Relaxed structures from a DFT study of interstitial C at the coincidence interface of C54 TiSi2(001) with Ta-terminated WC-type TaN(0001)

They can include metastable forms and reference structures, such as a clean host or a free molecule. Learned potentials proposed many of the starting structures, and made any amorphous part.

A slab (CN57Si84Ta76Ti42), relaxed in r2SCAN with the first 59 atoms held:
260
Lattice="11.873 4.1324 0 2.3153 12.3972 0 0 0 34.83" pbc="T T F"
N 11.844 4.145 13.745
N 8.96 4.377 13.738
N 6.085 4.59 13.733
N 10.556 6.762 13.746
N 7.686 6.989 13.722
N 4.837 7.207 13.717
N 1.982 7.398 13.747
N 12.201 9.172 13.735
N 6.466 9.595 13.705
N 3.54 9.807 13.711
N 9.671 14.342 13.713
N 4.454 2.196 13.775
N 1.575 2.393 13.783
N 3.201 4.788 13.755
N 9.325 9.377 13.777
N 10.945 11.767 13.788
N 8.063 11.978 13.762
N 5.159 12.203 13.761
N 12.563 14.166 13.763
Ta 7.452 3.585 15.12
Ta 4.952 8.907 15.101
Ta 4.6 3.892 15.247
Ta 1.677 4.059 15.21
Ta 11.893 5.793 15.221
Ta 8.993 6.063 15.205
Ta 6.201 6.26 15.228
Ta 3.402 6.442 15.21
Ta 10.73 8.451 15.205
Ta 7.803 8.623 15.22
Ta 2.095 9.028 15.248
Ta 12.369 10.837 15.216
Ta 6.556 11.261 15.179
Ta 3.634 11.432 15.209
Ta 11.091 13.462 15.218
Ta 8.157 13.649 15.183
Ta 2.965 1.464 15.34
Ta 9.436 11.041 15.331
Ta 12.641 15.888 15.252
Si 10.111 5.504 17.448
Si 2.297 7.098 17.423
Si 11.968 9.564 17.449
Si 7.32 9.838 17.435
Si 5.025 10.939 17.399
Si 9.688 13.972 17.405
Si 5.088 2.686 17.46
Si 5.08 5.472 17.479
Si 7.348 7.04 17.46
Si 12.4 7.008 17.458
Ti 7.539 4.386 17.619
Ti 4.884 8.118 17.614
Si 2.646 9.87 17.597
Si 12.076 15.005 17.581
Ti 2.792 4.176 17.679
Ti 9.619 8.371 17.657
Ti 11.904 12.332 17.666
Ti 2.766 12.532 17.655
Ti 7.364 12.45 17.655
Si 2.771 1.491 17.88
Si 9.625 11.016 17.877
Ta 7.513 13.565 4.907
C 9.325 13.48 5.585
Ta 2.991 1.476 6.55
Ta 7.368 3.364 6.485
Ta 4.559 3.732 6.524
Ta 1.712 4.059 6.521
Ta 11.942 5.818 6.503
Ta 9.067 6.01 6.494
Ta 6.201 6.197 6.49
Ta 3.34 6.44 6.508
Ta 10.664 8.464 6.498
Ta 7.826 8.692 6.494
Ta 4.967 8.856 6.501
Ta 2.104 9.075 6.511
Ta 12.324 10.815 6.509
Ta 6.584 11.331 6.514
Ta 9.32 11.264 6.475
Ta 3.668 11.472 6.505
Ta 12.625 15.815 6.523
Ta 11.134 13.409 6.552
N 1.556 2.426 7.998
N 11.847 4.155 7.975
N 8.974 4.359 7.965
N 6.087 4.546 7.969
N 3.193 4.799 7.984
N 10.569 6.766 7.959
N 7.697 6.965 7.953
N 4.831 7.177 7.963
N 1.952 7.406 7.975
N 12.187 9.161 7.977
N 9.309 9.38 7.956
N 6.439 9.573 7.972
N 3.569 9.804 7.977
N 10.94 11.773 7.995
N 5.169 12.202 8.008
N 12.596 14.172 8.013
N 4.392 2.233 8.069
N 8.048 11.925 8.051
N 9.752 14.4 8.087
Ta 8.168 13.652 9.332
Ta 2.961 1.477 9.426
Ta 7.479 3.642 9.398
Ta 4.576 3.858 9.412
Ta 1.692 4.082 9.414
Ta 11.955 5.824 9.406
Ta 9.08 6.034 9.388
Ta 6.206 6.24 9.386
Ta 3.324 6.464 9.4
Ta 10.69 8.433 9.395
Ta 7.819 8.639 9.39
Ta 4.946 8.857 9.392
Ta 2.07 9.079 9.409
Ta 12.315 10.822 9.407
Ta 9.432 11.036 9.401
Ta 6.557 11.252 9.406
Ta 3.676 11.476 9.406
Ta 11.065 13.437 9.426
Ta 12.675 15.828 9.411
N 7.701 6.978 10.847
N 4.825 7.192 10.845
N 6.443 9.588 10.849
N 4.466 2.19 10.868
N 1.581 2.412 10.877
N 11.849 4.155 10.864
N 8.971 4.371 10.856
N 6.085 4.584 10.861
N 3.2 4.801 10.866
N 10.577 6.765 10.856
N 1.946 7.411 10.862
N 12.194 9.156 10.863
N 9.32 9.375 10.858
N 3.56 9.806 10.854
N 10.936 11.758 10.875
N 8.059 11.982 10.854
N 5.169 12.202 10.876
N 12.561 14.156 10.873
N 9.668 14.369 10.855
Ta 2.966 1.468 12.335
Ta 7.466 3.639 12.289
Ta 4.583 3.854 12.312
Ta 1.702 4.076 12.318
Ta 11.955 5.821 12.316
Ta 9.081 6.037 12.3
Ta 6.201 6.25 12.292
Ta 3.327 6.463 12.304
Ta 10.696 8.434 12.309
Ta 7.825 8.653 12.296
Ta 4.944 8.864 12.281
Ta 2.061 9.081 12.311
Ta 12.32 10.821 12.314
Ta 9.441 11.04 12.327
Ta 6.559 11.261 12.301
Ta 3.671 11.477 12.306
Ta 11.054 13.424 12.313
Ta 8.168 13.643 12.29
Ta 12.664 15.822 12.313
Ti 3.792 6.25 19.619
Ti 8.613 6.255 19.618
Si 8.686 3.513 19.706
Si 6.183 4.847 19.686
Si 10.972 4.84 19.722
Si 1.404 4.875 19.694
Si 11 7.625 19.681
Si 6.228 7.655 19.691
Si 3.727 8.99 19.703
Ti 6.154 10.379 19.697
Si 13.292 11.802 19.724
Ti 8.565 14.522 19.712
Ti 1.461 2.146 19.805
Si 3.918 3.479 19.78
Si 8.489 9.027 19.77
Ti 10.943 10.355 19.8
Si 3.855 11.782 19.791
Si 8.531 11.794 19.829
Si 6.194 13.109 19.831
Si 10.865 13.124 19.804
Ti 13.3 14.52 19.778
Si 3.785 4.879 21.843
Si 8.55 4.878 21.834
Ti 6.202 6.246 21.836
Si 3.845 7.625 21.826
Si 8.611 7.627 21.838
Si 6.132 8.969 21.842
Si 1.451 0.724 21.9
Ti 3.849 2.13 21.917
Si 1.504 3.545 21.906
Si 6.272 3.532 21.863
Ti 1.435 6.25 21.865
Ti 10.97 6.251 21.867
Si 10.898 8.954 21.897
Ti 3.788 10.365 21.876
Ti 8.55 10.371 21.911
Si 6.194 11.745 21.895
Si 10.945 11.778 21.895
Si 13.27 13.122 21.88
Si 8.518 13.153 21.906
Ti 10.918 14.547 21.884
Si 13.322 15.912 21.889
Si 4.966 6.915 23.949
Si 0.314 1.438 24.011
Si 2.602 2.803 24.038
Si 7.372 2.813 24.025
Ti 5.016 4.188 23.988
Ti 9.774 4.196 23.994
Si 2.662 5.561 24.016
Si 7.426 5.573 23.997
Si 9.72 6.933 23.991
Ti 2.627 8.309 23.99
Ti 7.371 8.309 23.98
Ti 12.13 8.312 24.023
Si 5.027 9.7 23.968
Si 9.79 9.697 24.028
Si 2.579 11.072 24.016
Si 7.336 11.066 24.001
Si 12.091 11.055 23.984
Ti 4.99 12.457 24.013
Ti 9.737 12.454 24.019
Si 7.39 13.85 24.004
Si 12.143 13.841 23.978
Si 5.049 2.792 26.124
Si 4.991 5.593 26.104
Si 9.785 5.579 26.123
Si 2.552 6.943 26.14
Si 7.306 6.949 26.131
Si 12.128 6.92 26.145
Ti 4.977 8.304 26.088
Si 2.675 9.698 26.14
Si 7.382 9.725 26.115
Si 12.096 9.734 26.128
Si 4.981 11.028 26.118
Ti 7.379 12.461 26.123
Ti 12.114 12.453 26.103
Si 12.129 15.176 26.11
Si 2.73 1.423 26.164
Ti 2.63 4.181 26.228
Ti 7.408 4.199 26.216
Ti 9.739 8.302 26.192
Si 9.678 11.061 26.164
Ti 2.618 12.458 26.197
Si 9.804 13.831 26.16
Ti 1.511 2.114 28.242
Si 6.002 5.004 28.249
Ti 3.728 6.234 28.247
Ti 8.512 6.247 28.217
Si 8.386 9.008 28.233
Si 3.978 11.739 28.236
Si 4.031 3.38 28.265
Si 8.791 3.367 28.253
Si 10.786 4.947 28.276
Si 1.244 4.998 28.26
Si 11.104 7.554 28.288
Si 6.123 7.671 28.298
Si 3.842 8.933 28.282
Ti 6.185 10.38 28.296
Ti 10.856 10.374 28.287
Si 8.529 11.838 28.304
Si 13.245 11.835 28.309
Si 6.218 13.098 28.323
Si 10.999 13.071 28.319
Ti 8.625 14.544 28.259
Ti 13.38 14.534 28.262

A slab (N57Si84Ta76Ti42), relaxed in r2SCAN with the first 59 atoms held:
259
Lattice="11.873 4.1324 0 2.3153 12.3972 0 0 0 34.83" pbc="T T F"
N 11.844 4.145 13.745
N 8.96 4.377 13.738
N 6.085 4.59 13.733
N 10.556 6.762 13.746
N 7.686 6.989 13.722
N 4.837 7.207 13.717
N 1.982 7.398 13.747
N 12.201 9.172 13.735
N 6.466 9.595 13.705
N 3.54 9.807 13.711
N 9.671 14.342 13.713
N 4.454 2.196 13.775
N 1.575 2.393 13.783
N 3.201 4.788 13.755
N 9.325 9.377 13.777
N 10.945 11.767 13.788
N 8.063 11.978 13.762
N 5.159 12.203 13.761
N 12.563 14.166 13.763
Ta 7.452 3.585 15.12
Ta 4.952 8.907 15.101
Ta 4.6 3.892 15.247
Ta 1.677 4.059 15.21
Ta 11.893 5.793 15.221
Ta 8.993 6.063 15.205
Ta 6.201 6.26 15.228
Ta 3.402 6.442 15.21
Ta 10.73 8.451 15.205
Ta 7.803 8.623 15.22
Ta 2.095 9.028 15.248
Ta 12.369 10.837 15.216
Ta 6.556 11.261 15.179
Ta 3.634 11.432 15.209
Ta 11.091 13.462 15.218
Ta 8.157 13.649 15.183
Ta 2.965 1.464 15.34
Ta 9.436 11.041 15.331
Ta 12.641 15.888 15.252
Si 10.111 5.504 17.448
Si 2.297 7.098 17.423
Si 11.968 9.564 17.449
Si 7.32 9.838 17.435
Si 5.025 10.939 17.399
Si 9.688 13.972 17.405
Si 5.088 2.686 17.46
Si 5.08 5.472 17.479
Si 7.348 7.04 17.46
Si 12.4 7.008 17.458
Ti 7.539 4.386 17.619
Ti 4.884 8.118 17.614
Si 2.646 9.87 17.597
Si 12.076 15.005 17.581
Ti 2.792 4.176 17.679
Ti 9.619 8.371 17.657
Ti 11.904 12.332 17.666
Ti 2.766 12.532 17.655
Ti 7.364 12.45 17.655
Si 2.771 1.491 17.88
Si 9.625 11.016 17.877
Ta 8.164 13.647 5.302
Ta 3.085 1.489 6.531
Ta 7.432 3.532 6.523
Ta 4.607 3.75 6.525
Ta 1.73 4.062 6.516
Ta 11.979 5.82 6.504
Ta 9.081 6.025 6.499
Ta 6.201 6.232 6.497
Ta 3.32 6.456 6.503
Ta 10.696 8.439 6.503
Ta 7.825 8.673 6.509
Ta 4.953 8.869 6.499
Ta 2.047 9.091 6.504
Ta 12.3 10.835 6.504
Ta 9.364 11.123 6.527
Ta 6.643 11.329 6.526
Ta 3.693 11.481 6.501
Ta 10.945 13.471 6.526
Ta 12.642 15.812 6.512
N 1.585 2.417 7.981
N 11.858 4.154 7.97
N 8.977 4.37 7.973
N 6.085 4.571 7.994
N 3.198 4.807 7.98
N 10.585 6.761 7.967
N 7.702 6.97 7.965
N 4.823 7.191 7.964
N 1.938 7.415 7.97
N 12.194 9.161 7.973
N 9.319 9.364 7.976
N 6.441 9.581 7.973
N 3.561 9.81 7.966
N 10.925 11.77 8.001
N 5.186 12.206 7.999
N 12.557 14.161 7.978
N 4.41 2.236 8.077
N 8.052 11.907 8.074
N 9.734 14.402 8.07
Ta 8.168 13.647 9.346
Ta 2.966 1.475 9.42
Ta 7.476 3.642 9.405
Ta 4.579 3.861 9.413
Ta 1.699 4.083 9.408
Ta 11.966 5.822 9.403
Ta 9.086 6.033 9.394
Ta 6.203 6.249 9.392
Ta 3.32 6.47 9.397
Ta 10.697 8.429 9.401
Ta 7.82 8.637 9.398
Ta 4.94 8.862 9.389
Ta 2.059 9.083 9.398
Ta 12.313 10.823 9.403
Ta 9.434 11.031 9.417
Ta 6.556 11.25 9.41
Ta 3.676 11.476 9.399
Ta 11.056 13.435 9.412
Ta 12.674 15.827 9.403
N 4.822 7.195 10.845
N 3.556 9.807 10.849
N 4.467 2.191 10.869
N 1.585 2.412 10.874
N 11.849 4.153 10.859
N 8.973 4.37 10.856
N 6.085 4.587 10.865
N 3.2 4.803 10.864
N 10.582 6.762 10.857
N 7.703 6.977 10.85
N 1.944 7.414 10.857
N 12.198 9.155 10.861
N 9.322 9.37 10.865
N 6.441 9.586 10.851
N 10.938 11.76 10.877
N 8.057 11.982 10.863
N 5.168 12.203 10.875
N 12.557 14.157 10.864
N 9.666 14.367 10.856
Ta 2.966 1.468 12.334
Ta 7.467 3.639 12.291
Ta 4.583 3.855 12.313
Ta 1.703 4.076 12.316
Ta 11.957 5.82 12.315
Ta 9.082 6.037 12.302
Ta 6.2 6.251 12.294
Ta 3.326 6.465 12.303
Ta 10.698 8.433 12.311
Ta 7.825 8.652 12.299
Ta 4.942 8.865 12.281
Ta 2.06 9.082 12.307
Ta 12.32 10.822 12.313
Ta 9.442 11.039 12.331
Ta 6.558 11.261 12.303
Ta 3.671 11.477 12.304
Ta 11.054 13.425 12.311
Ta 8.168 13.643 12.293
Ta 12.664 15.821 12.311
Ti 3.792 6.25 19.619
Ti 8.613 6.256 19.618
Si 8.686 3.513 19.706
Si 6.183 4.847 19.686
Si 10.972 4.84 19.722
Si 1.404 4.875 19.694
Si 11 7.625 19.681
Si 6.228 7.655 19.691
Si 3.727 8.99 19.703
Ti 6.154 10.379 19.697
Si 13.292 11.802 19.724
Ti 8.565 14.522 19.712
Ti 1.461 2.146 19.805
Si 3.918 3.479 19.78
Si 8.488 9.027 19.77
Ti 10.942 10.355 19.8
Si 3.855 11.782 19.791
Si 8.531 11.794 19.829
Si 6.194 13.11 19.831
Si 10.865 13.124 19.804
Ti 13.3 14.52 19.778
Si 3.785 4.879 21.843
Si 8.549 4.878 21.834
Ti 6.202 6.246 21.836
Si 3.844 7.625 21.826
Si 8.611 7.627 21.838
Si 6.131 8.969 21.842
Si 1.45 0.724 21.9
Ti 3.848 2.13 21.917
Si 1.504 3.545 21.906
Si 6.272 3.532 21.863
Ti 1.434 6.25 21.865
Ti 10.97 6.251 21.867
Si 10.898 8.954 21.897
Ti 3.788 10.365 21.875
Ti 8.55 10.371 21.911
Si 6.193 11.745 21.895
Si 10.945 11.778 21.895
Si 13.27 13.122 21.88
Si 8.518 13.153 21.906
Ti 10.917 14.547 21.884
Si 13.321 15.912 21.889
Si 4.965 6.915 23.949
Si 0.314 1.438 24.011
Si 2.601 2.803 24.038
Si 7.371 2.813 24.025
Ti 5.015 4.188 23.988
Ti 9.774 4.197 23.994
Si 2.661 5.562 24.017
Si 7.426 5.573 23.997
Si 9.719 6.934 23.991
Ti 2.627 8.309 23.99
Ti 7.371 8.309 23.98
Ti 12.13 8.312 24.024
Si 5.027 9.7 23.968
Si 9.79 9.697 24.029
Si 2.578 11.072 24.016
Si 7.336 11.067 24.001
Si 12.091 11.055 23.984
Ti 4.99 12.457 24.013
Ti 9.736 12.454 24.019
Si 12.143 13.841 23.978
Si 7.39 13.85 24.004
Si 5.05 2.792 26.124
Si 4.99 5.593 26.104
Si 9.785 5.578 26.123
Si 2.551 6.943 26.14
Si 7.306 6.95 26.131
Si 12.128 6.92 26.145
Ti 4.977 8.304 26.088
Si 2.675 9.698 26.14
Si 7.381 9.726 26.115
Si 12.094 9.734 26.128
Si 4.981 11.028 26.118
Ti 7.378 12.461 26.123
Ti 12.114 12.453 26.103
Si 12.129 15.175 26.11
Si 2.73 1.422 26.165
Ti 2.629 4.181 26.228
Ti 7.407 4.199 26.217
Ti 9.738 8.302 26.193
Si 9.676 11.062 26.164
Ti 2.618 12.458 26.197
Si 9.804 13.831 26.16
Ti 1.512 2.114 28.242
Si 6 5.004 28.25
Ti 3.726 6.233 28.247
Ti 8.511 6.247 28.216
Si 8.383 9.008 28.233
Si 3.979 11.741 28.236
Si 4.031 3.379 28.265
Si 8.792 3.367 28.254
Si 10.786 4.947 28.277
Si 1.242 4.999 28.26
Si 11.105 7.553 28.288
Si 6.122 7.67 28.299
Si 3.841 8.932 28.282
Ti 6.183 10.38 28.296
Ti 10.854 10.374 28.287
Si 8.526 11.839 28.306
Si 13.242 11.836 28.31
Si 6.221 13.097 28.325
Si 11 13.071 28.32
Ti 8.626 14.545 28.259
Ti 13.381 14.534 28.262

A slab (CN57Si84Ta76Ti42), relaxed in r2SCAN with the first 59 atoms held:
260
Lattice="11.873 4.1324 0 2.3153 12.3972 0 0 0 34.83" pbc="T T F"
N 11.844 4.145 13.745
N 8.96 4.377 13.738
N 6.085 4.59 13.733
N 10.556 6.762 13.746
N 7.686 6.989 13.722
N 4.837 7.207 13.717
N 1.982 7.398 13.747
N 12.201 9.172 13.735
N 6.466 9.595 13.705
N 3.54 9.807 13.711
N 9.671 14.342 13.713
N 4.454 2.196 13.775
N 1.575 2.393 13.783
N 3.201 4.788 13.755
N 9.325 9.377 13.777
N 10.945 11.767 13.788
N 8.063 11.978 13.762
N 5.159 12.203 13.761
N 12.563 14.166 13.763
Ta 7.452 3.585 15.12
Ta 4.952 8.907 15.101
Ta 4.6 3.892 15.247
Ta 1.677 4.059 15.21
Ta 11.893 5.793 15.221
Ta 8.993 6.063 15.205
Ta 6.201 6.26 15.228
Ta 3.402 6.442 15.21
Ta 10.73 8.451 15.205
Ta 7.803 8.623 15.22
Ta 2.095 9.028 15.248
Ta 12.369 10.837 15.216
Ta 6.556 11.261 15.179
Ta 3.634 11.432 15.209
Ta 11.091 13.462 15.218
Ta 8.157 13.649 15.183
Ta 2.965 1.464 15.34
Ta 9.436 11.041 15.331
Ta 12.641 15.888 15.252
Si 10.111 5.504 17.448
Si 2.297 7.098 17.423
Si 11.968 9.564 17.449
Si 7.32 9.838 17.435
Si 5.025 10.939 17.399
Si 9.688 13.972 17.405
Si 5.088 2.686 17.46
Si 5.08 5.472 17.479
Si 7.348 7.04 17.46
Si 12.4 7.008 17.458
Ti 7.539 4.386 17.619
Ti 4.884 8.118 17.614
Si 2.646 9.87 17.597
Si 12.076 15.005 17.581
Ti 2.792 4.176 17.679
Ti 9.619 8.371 17.657
Ti 11.904 12.332 17.666
Ti 2.766 12.532 17.655
Ti 7.364 12.45 17.655
Si 2.771 1.491 17.88
Si 9.625 11.016 17.877
C 3.561 9.81 5.245
Ta 4.942 8.862 6.441
Ta 2.055 9.079 6.445
Ta 3.675 11.478 6.447
Ta 2.985 1.498 6.515
Ta 7.482 3.633 6.502
Ta 4.588 3.875 6.505
Ta 1.71 4.097 6.512
Ta 11.962 5.839 6.512
Ta 9.101 6.024 6.507
Ta 6.224 6.228 6.505
Ta 3.326 6.481 6.517
Ta 10.701 8.429 6.507
Ta 7.841 8.641 6.507
Ta 12.3 10.806 6.512
Ta 9.418 11.033 6.511
Ta 6.543 11.255 6.519
Ta 11.02 13.426 6.511
Ta 8.155 13.642 6.507
Ta 12.675 15.815 6.519
N 4.47 2.199 7.985
N 1.593 2.423 7.986
N 11.842 4.163 7.985
N 8.977 4.36 7.973
N 6.093 4.582 7.978
N 3.209 4.813 7.976
N 10.59 6.762 7.984
N 7.714 6.971 7.976
N 4.828 7.182 7.978
N 1.936 7.402 7.984
N 12.197 9.157 7.987
N 9.319 9.368 7.985
N 6.452 9.591 7.98
N 3.555 9.807 7.976
N 10.923 11.758 7.984
N 8.043 11.978 7.977
N 5.181 12.212 7.986
N 12.535 14.158 7.984
N 9.663 14.367 7.981
Ta 2.97 1.472 9.412
Ta 7.469 3.639 9.398
Ta 4.588 3.861 9.405
Ta 1.707 4.082 9.41
Ta 11.967 5.82 9.409
Ta 9.088 6.033 9.401
Ta 6.207 6.252 9.396
Ta 3.323 6.472 9.401
Ta 10.7 8.429 9.408
Ta 7.82 8.644 9.4
Ta 4.94 8.863 9.382
Ta 2.056 9.08 9.391
Ta 12.313 10.822 9.408
Ta 9.431 11.037 9.411
Ta 6.551 11.257 9.403
Ta 3.673 11.477 9.392
Ta 11.048 13.427 9.406
Ta 8.164 13.648 9.406
Ta 12.667 15.82 9.404
N 4.825 7.196 10.845
N 6.441 9.591 10.847
N 3.555 9.808 10.843
N 4.466 2.193 10.868
N 1.59 2.411 10.872
N 11.848 4.152 10.86
N 8.969 4.366 10.853
N 6.086 4.582 10.853
N 3.206 4.801 10.861
N 10.582 6.762 10.861
N 7.705 6.978 10.854
N 1.943 7.414 10.858
N 12.2 9.154 10.864
N 9.322 9.376 10.863
N 10.932 11.761 10.867
N 8.055 11.98 10.863
N 5.169 12.205 10.863
N 12.551 14.153 10.859
N 9.667 14.368 10.855
Ta 2.965 1.468 12.335
Ta 7.467 3.639 12.292
Ta 4.583 3.856 12.314
Ta 1.704 4.076 12.318
Ta 11.957 5.819 12.316
Ta 9.082 6.037 12.303
Ta 6.201 6.252 12.294
Ta 3.327 6.465 12.303
Ta 10.699 8.433 12.313
Ta 7.824 8.654 12.3
Ta 4.941 8.866 12.277
Ta 2.059 9.081 12.304
Ta 12.321 10.822 12.314
Ta 9.442 11.039 12.332
Ta 6.556 11.26 12.302
Ta 3.67 11.476 12.3
Ta 11.054 13.424 12.311
Ta 8.167 13.643 12.308
Ta 12.663 15.82 12.311
Ti 3.792 6.249 19.619
Ti 8.613 6.256 19.618
Si 8.686 3.513 19.706
Si 6.183 4.847 19.686
Si 10.972 4.84 19.722
Si 1.404 4.875 19.694
Si 11 7.624 19.681
Si 6.228 7.655 19.691
Si 3.727 8.99 19.703
Ti 6.154 10.379 19.697
Si 13.292 11.802 19.724
Ti 8.565 14.522 19.712
Ti 1.461 2.146 19.805
Si 3.918 3.479 19.78
Si 8.489 9.027 19.771
Ti 10.943 10.355 19.8
Si 3.855 11.782 19.791
Si 8.531 11.794 19.829
Si 6.194 13.109 19.831
Si 10.865 13.124 19.804
Ti 13.3 14.52 19.778
Si 3.785 4.879 21.843
Si 8.55 4.878 21.834
Ti 6.202 6.246 21.836
Si 3.845 7.625 21.826
Si 8.611 7.627 21.838
Si 6.132 8.969 21.842
Si 1.45 0.724 21.9
Ti 3.849 2.13 21.917
Si 1.504 3.545 21.906
Si 6.272 3.532 21.863
Ti 1.435 6.249 21.864
Ti 10.97 6.251 21.867
Si 10.898 8.954 21.897
Ti 3.788 10.365 21.876
Ti 8.55 10.371 21.911
Si 6.194 11.745 21.896
Si 10.945 11.778 21.895
Si 13.27 13.122 21.88
Si 8.518 13.153 21.906
Ti 10.918 14.547 21.884
Si 13.321 15.912 21.889
Si 4.966 6.915 23.949
Si 0.314 1.438 24.011
Si 2.602 2.803 24.038
Si 7.372 2.813 24.025
Ti 5.016 4.188 23.988
Ti 9.774 4.197 23.994
Si 2.662 5.562 24.016
Si 7.427 5.573 23.997
Si 9.72 6.934 23.991
Ti 2.627 8.309 23.99
Ti 7.371 8.309 23.98
Ti 12.13 8.312 24.024
Si 5.027 9.701 23.968
Si 9.79 9.697 24.028
Si 2.579 11.072 24.015
Si 7.336 11.066 24.001
Si 12.091 11.055 23.984
Ti 4.99 12.457 24.014
Ti 9.737 12.454 24.019
Si 12.143 13.841 23.978
Si 7.39 13.85 24.004
Si 5.049 2.792 26.124
Si 4.991 5.592 26.104
Si 9.786 5.579 26.123
Si 2.552 6.943 26.14
Si 7.307 6.948 26.132
Si 12.129 6.92 26.145
Ti 4.978 8.303 26.088
Si 2.675 9.699 26.14
Si 7.382 9.725 26.116
Si 12.095 9.733 26.128
Si 4.981 11.028 26.119
Ti 7.378 12.461 26.123
Ti 12.114 12.453 26.103
Si 12.129 15.176 26.11
Si 2.729 1.423 26.165
Ti 2.629 4.181 26.227
Ti 7.408 4.199 26.215
Ti 9.739 8.302 26.192
Si 9.677 11.061 26.164
Ti 2.618 12.458 26.197
Si 9.803 13.831 26.159
Ti 1.512 2.115 28.244
Si 6.003 5.004 28.249
Ti 3.728 6.234 28.247
Ti 8.513 6.247 28.219
Si 8.386 9.007 28.234
Si 3.977 11.741 28.237
Si 4.03 3.38 28.264
Si 8.791 3.368 28.253
Si 10.787 4.947 28.276
Si 1.244 4.999 28.259
Si 11.104 7.554 28.288
Si 6.123 7.671 28.299
Si 3.841 8.934 28.281
Ti 6.184 10.38 28.296
Ti 10.855 10.374 28.287
Si 8.527 11.838 28.304
Si 13.245 11.835 28.308
Si 6.22 13.097 28.324
Si 10.999 13.071 28.318
Ti 8.625 14.545 28.259
Ti 13.38 14.533 28.262
